Relaxed surfaces of CaV7O8 (Fm-3m)

Miller indices refer to the conventional cell with roughly a = 8.8 Å. A slab's termination, or an adsorbate's site, needn't be the most stable one. Unless it was free, the lattice is the bulk crystal's, which may come from another functional.

A (100) slab with CO added as an adsorbate (1 C, 2 Ca, 17 O and 14 V atoms), relaxed in r2SCAN+U with the first 8 atoms held:
34
Lattice="6.1896 0 0 0 6.1896 0 0 0 21.6899" pbc="T T F"
O 3.094 3.094 6.191
O 6.189 6.189 6.35
O 3.095 0 6.393
V 4.654 1.534 6.352
V 1.561 1.561 6.411
O 0 3.094 6.393
V 4.627 4.627 6.411
V 1.534 4.654 6.352
V 3.094 0.001 8.519
O 1.489 1.492 8.528
O 4.697 1.495 8.473
V 0 3.094 8.532
Ca 3.094 3.094 8.503
O 1.493 4.694 8.474
O 4.699 4.696 8.527
V -0.001 6.189 8.517
V 1.518 1.523 10.732
V 4.639 1.56 10.665
V 1.547 4.624 10.665
V 4.665 4.661 10.726
O 3.093 6.188 10.71
O 6.188 6.186 10.698
O 3.092 3.092 10.797
O 6.188 3.093 10.77
O 1.595 1.601 12.833
O 4.611 1.604 12.782
O 1.581 4.587 12.785
O 4.593 4.587 12.828
V 3.097 6.188 12.793
V 3.094 3.094 12.864
V 6.188 3.097 12.941
Ca 6.188 6.189 13.066
C 6.179 3.089 14.953
O 6.17 3.081 16.104

A (100) slab with CO added as an adsorbate (1 C, 2 Ca, 17 O and 14 V atoms), relaxed in r2SCAN+U with the first 8 atoms held:
34
Lattice="6.1896 0 0 0 6.1896 0 0 0 21.6899" pbc="T T F"
Ca 0 0 6.191
O 1.598 1.598 6.311
V 3.095 3.095 6.328
O 4.592 4.592 6.311
V 3.094 0 6.392
O 4.599 1.591 6.368
V 0.001 3.095 6.393
O 1.591 4.598 6.367
O 3.096 3.094 8.4
O 3.097 0 8.479
O 6.189 0.001 8.509
V 1.527 1.525 8.455
V 4.631 1.559 8.536
O 0 3.093 8.479
V 1.559 4.631 8.529
V 4.665 4.663 8.455
V 3.103 0.005 10.674
V 6.186 0.004 10.675
O 1.493 1.489 10.67
Ca 3.098 3.092 10.687
V 6.184 3.087 10.674
O 1.494 4.695 10.721
O 4.701 4.697 10.67
O 4.692 1.498 10.759
O 3.116 0.008 12.778
V 1.571 1.556 12.793
O 6.182 3.075 12.778
V 1.541 4.65 12.848
V 4.635 4.619 12.793
O 0.003 6.187 12.802
V 4.678 1.512 12.989
O 3.104 3.086 12.967
C 4.731 1.471 15.012
O 4.792 1.429 16.155

A (100) slab with CO added as an adsorbate (1 C, 2 Ca, 17 O and 14 V atoms), relaxed in r2SCAN+U with the first 8 atoms held:
34
Lattice="6.1896 0 0 0 6.1896 0 0 0 21.6899" pbc="T T F"
O 3.094 3.094 6.191
O 6.189 6.189 6.35
O 3.095 0 6.393
V 4.654 1.534 6.352
V 1.561 1.561 6.411
O 0 3.094 6.393
V 4.627 4.627 6.411
V 1.534 4.654 6.352
V 6.188 0 8.526
O 1.486 1.487 8.527
O 4.702 1.487 8.47
Ca 3.094 3.095 8.507
V 6.188 3.095 8.524
O 1.486 4.703 8.468
O 4.701 4.702 8.528
V 3.094 6.189 8.525
O 3.093 0 10.712
O 6.189 0.001 10.672
V 1.521 1.523 10.746
V 4.637 1.552 10.666
O 6.188 3.095 10.711
V 1.552 4.637 10.663
V 4.667 4.669 10.75
O 3.096 3.095 10.786
V 3.091 0.001 12.81
O 4.598 1.587 12.786
V 6.186 3.094 12.808
O 1.588 4.597 12.773
O 1.596 1.601 12.861
V 3.092 3.096 12.864
O 4.589 4.593 12.871
Ca 0.002 6.188 13.131
C 0.308 6.054 15.811
O 0.497 5.973 16.929

A (100) slab with CO added as an adsorbate (1 C, 2 Ca, 17 O and 14 V atoms), relaxed in r2SCAN+U with the first 8 atoms held:
34
Lattice="6.1896 0 0 0 6.1896 0 0 0 21.6899" pbc="T T F"
Ca 0 0 6.191
O 1.598 1.598 6.311
V 3.095 3.095 6.328
O 4.592 4.592 6.311
V 3.094 0 6.392
O 4.599 1.591 6.368
V 0.001 3.095 6.393
O 1.591 4.598 6.367
O 3.095 3.095 8.4
O 0.003 0.003 8.511
O 3.094 0.001 8.477
V 1.527 1.526 8.464
V 4.63 1.558 8.53
O 0.001 3.094 8.477
V 1.559 4.63 8.529
V 4.665 4.665 8.455
V 0.008 0.007 10.684
V 3.092 0 10.666
O 1.501 1.499 10.724
O 4.694 1.493 10.724
V 0.001 3.091 10.666
Ca 3.092 3.091 10.688
O 1.493 4.693 10.724
O 4.702 4.701 10.665
O 3.081 0.002 12.767
O 0.003 3.081 12.765
V 4.623 4.622 12.79
O 6.187 6.185 12.813
V 4.647 1.53 12.85
V 1.532 4.646 12.85
V 1.524 1.525 12.954
O 3.09 3.087 12.964
C 1.506 1.527 14.982
O 1.505 1.552 16.126

A (100) slab with CO added as an adsorbate (1 C, 2 Ca, 17 O and 14 V atoms), relaxed in r2SCAN+U with the first 8 atoms held:
34
Lattice="6.1896 0 0 0 6.1896 0 0 0 21.6899" pbc="T T F"
O 3.094 3.094 6.191
O 6.189 6.189 6.35
O 3.095 0 6.393
V 4.654 1.534 6.352
V 1.561 1.561 6.411
O 0 3.094 6.393
V 4.627 4.627 6.411
V 1.534 4.654 6.352
V 0 0 8.512
V 3.094 0.001 8.522
O 1.493 1.493 8.531
O 4.695 1.495 8.474
Ca 3.095 3.095 8.518
V 6.189 3.096 8.521
O 1.494 4.696 8.473
O 4.696 4.697 8.531
V 1.533 1.53 10.743
V 4.63 1.558 10.652
O 0.001 3.093 10.717
V 1.562 4.626 10.652
V 4.658 4.655 10.743
O 0.001 6.187 10.688
O 3.096 6.188 10.717
O 3.096 3.092 10.857
V 3.097 0 12.805
O 4.588 1.603 12.777
V 0.002 3.096 12.804
O 1.605 4.586 12.776
O 1.608 1.607 12.851
O 4.581 4.58 12.85
V 3.095 3.093 13.006
Ca 0 6.187 13.03
C 3.095 3.091 15.02
O 3.093 3.089 16.172

A (100) slab (2 Ca, 16 O and 14 V atoms), relaxed in r2SCAN+U with the first 8 atoms held:
32
Lattice="6.1896 0 0 0 6.1896 0 0 0 21.6899" pbc="T T F"
O 3.094 3.094 6.191
O 6.189 6.189 6.35
O 3.095 0 6.393
V 4.654 1.534 6.352
V 1.561 1.561 6.411
O 0 3.094 6.393
V 4.627 4.627 6.411
V 1.534 4.654 6.352
O 1.492 1.491 8.532
O 4.695 1.493 8.48
V 0 3.095 8.524
Ca 3.094 3.094 8.502
O 1.493 4.696 8.481
O 4.697 4.697 8.534
V 0 6.189 8.514
V 3.095 6.189 8.524
O 0 0 10.691
O 3.095 0 10.716
V 1.525 1.525 10.742
V 4.63 1.559 10.665
O 0 3.095 10.715
V 1.559 4.63 10.666
V 4.665 4.665 10.745
O 3.095 3.095 10.795
O 4.599 1.589 12.822
V 0 3.093 12.804
O 1.589 4.597 12.823
V 3.094 6.188 12.805
O 1.596 1.596 12.884
V 3.094 3.093 12.87
O 4.592 4.591 12.888
Ca 0 6.189 13.034

A (100) slab with H2O added as an adsorbate (2 Ca, 2 H, 17 O and 14 V atoms), relaxed in r2SCAN+U with the first 8 atoms held:
35
Lattice="6.1896 0 0 0 6.1896 0 0 0 21.6899" pbc="T T F"
Ca 0 0 6.191
O 1.598 1.598 6.311
V 3.095 3.095 6.328
O 4.592 4.592 6.311
V 3.094 0 6.392
O 4.599 1.591 6.368
V 0.001 3.095 6.393
O 1.591 4.598 6.367
O 3.095 3.096 8.412
O 0 0 8.509
V 1.526 1.526 8.457
V 4.629 1.561 8.528
O 0 3.095 8.482
V 1.56 4.63 8.527
V 4.663 4.662 8.456
O 3.096 6.189 8.477
V 3.094 0.002 10.664
V 6.187 0 10.672
O 1.492 1.49 10.657
O 4.692 1.499 10.721
V 0.001 3.093 10.674
Ca 3.087 3.09 10.712
O 1.495 4.691 10.718
O 4.696 4.694 10.668
O 3.101 0.002 12.78
O 6.176 -0.001 12.824
V 1.538 1.541 12.844
V 4.667 1.525 12.841
O 6.189 3.107 12.804
V 4.63 4.638 12.79
V 1.522 4.701 12.835
O 3.106 3.12 13.061
H 2.479 2.607 14.579
O 1.85 1.958 15.008
H 1.096 2.487 15.292

A (100) slab with H2O added as an adsorbate (2 Ca, 2 H, 17 O and 14 V atoms), relaxed in r2SCAN+U with the first 8 atoms held:
35
Lattice="6.1896 0 0 0 6.1896 0 0 0 21.6899" pbc="T T F"
O 3.094 3.094 6.191
O 6.189 6.189 6.35
O 3.095 0 6.393
V 4.654 1.534 6.352
V 1.561 1.561 6.411
O 0 3.094 6.393
V 4.627 4.627 6.411
V 1.534 4.654 6.352
O 1.491 1.49 8.545
O 4.695 1.493 8.469
Ca 3.096 3.097 8.498
V 6.188 3.092 8.528
O 1.493 4.694 8.476
O 4.699 4.7 8.529
V 3.093 6.189 8.525
V 6.189 6.189 8.515
O 0.006 0.008 10.696
V 4.621 1.546 10.657
O 6.186 3.082 10.714
V 1.539 4.623 10.666
V 4.666 4.662 10.742
O 3.077 6.184 10.722
V 1.537 1.544 10.753
O 3.102 3.104 10.8
O 4.541 1.555 12.773
O 4.538 4.544 12.845
O 1.555 4.561 12.805
V 3.07 6.135 12.815
O 1.602 1.585 12.9
V 3.02 3.036 12.874
V 6.141 3.06 12.864
Ca 6.155 6.173 13.043
O 5.799 2.836 15.044
H 4.836 3.029 15.03
H 0.01 3.469 15.649

A (100) slab with H2O added as an adsorbate (2 Ca, 2 H, 17 O and 14 V atoms), relaxed in r2SCAN+U with the first 8 atoms held:
35
Lattice="6.1896 0 0 0 6.1896 0 0 0 21.6899" pbc="T T F"
O 3.094 3.094 6.191
O 6.189 6.189 6.35
O 3.095 0 6.393
V 4.654 1.534 6.352
V 1.561 1.561 6.411
O 0 3.094 6.393
V 4.627 4.627 6.411
V 1.534 4.654 6.352
V 3.094 0 8.522
O 1.49 1.49 8.531
O 4.695 1.493 8.48
Ca 3.095 3.094 8.503
V 6.189 3.094 8.521
O 1.495 4.695 8.479
O 4.698 4.699 8.528
V 0 6.189 8.52
O 0.003 0 10.703
O 3.091 0.003 10.716
V 1.521 1.522 10.743
V 4.635 1.552 10.664
O 6.184 3.095 10.711
V 1.555 4.634 10.663
V 4.669 4.671 10.738
O 3.101 3.089 10.795
O 4.59 1.606 12.83
V 0.024 3.103 12.788
O 1.592 4.601 12.831
V 3.098 6.175 12.801
O 1.599 1.601 12.873
V 3.075 3.121 12.865
O 4.597 4.595 12.86
Ca 0.02 6.174 13.134
H 4.757 1.362 14.411
O 5.071 0.84 15.221
H 5.205 1.462 15.939

A (100) slab with H2O added as an adsorbate (2 Ca, 2 H, 17 O and 14 V atoms), relaxed in r2SCAN+U with the first 8 atoms held:
35
Lattice="6.1896 0 0 0 6.1896 0 0 0 21.6899" pbc="T T F"
O 3.094 3.094 6.191
O 6.189 6.189 6.35
O 3.095 0 6.393
V 4.654 1.534 6.352
V 1.561 1.561 6.411
O 0 3.094 6.393
V 4.627 4.627 6.411
V 1.534 4.654 6.352
V 3.094 0 8.523
O 1.492 1.49 8.537
O 4.698 1.491 8.468
V 0.001 3.093 8.523
Ca 3.096 3.094 8.504
O 1.495 4.694 8.482
O 4.7 4.699 8.524
V 0.003 6.187 8.519
O 0.007 0.003 10.691
O 3.089 0.002 10.715
V 4.632 1.557 10.652
O 0.008 3.095 10.713
V 1.561 4.629 10.675
V 4.665 4.67 10.732
V 1.531 1.535 10.754
O 3.102 3.095 10.785
V 3.087 0.012 12.803
O 4.591 1.586 12.788
V 6.126 3.104 12.799
O 1.581 1.606 12.918
V 3.099 3.102 12.902
O 1.578 4.6 12.86
O 4.582 4.612 12.851
Ca 6.173 0.006 13.026
H 2.038 2.346 14.942
H 2.042 3.869 14.939
O 2.609 3.107 15.135

A (100) slab with H2O added as an adsorbate (2 Ca, 2 H, 17 O and 14 V atoms), relaxed in r2SCAN+U with the first 8 atoms held:
35
Lattice="6.1896 0 0 0 6.1896 0 0 0 21.6899" pbc="T T F"
Ca 0 0 6.191
O 1.598 1.598 6.311
V 3.095 3.095 6.328
O 4.592 4.592 6.311
V 3.094 0 6.392
O 4.599 1.591 6.368
V 0.001 3.095 6.393
O 1.591 4.598 6.367
O 3.095 3.095 8.412
O 0 0 8.512
O 3.096 -0.001 8.479
V 1.526 1.526 8.457
V 4.629 1.561 8.529
O 0 3.095 8.483
V 1.561 4.629 8.528
V 4.663 4.662 8.455
V 3.095 0.003 10.663
V 6.188 0 10.676
O 1.492 1.491 10.658
O 4.694 1.499 10.719
V 0.003 3.094 10.673
Ca 3.088 3.09 10.712
O 1.496 4.693 10.716
O 4.695 4.694 10.669
O 3.106 0.005 12.779
O 6.181 0.001 12.828
V 1.539 1.54 12.848
V 4.671 1.529 12.841
O 0.003 3.11 12.803
V 4.64 4.645 12.789
V 1.529 4.7 12.834
O 3.114 3.124 13.063
H 2.51 2.596 14.548
O 1.909 1.936 15.011
H 1.18 2.449 15.372
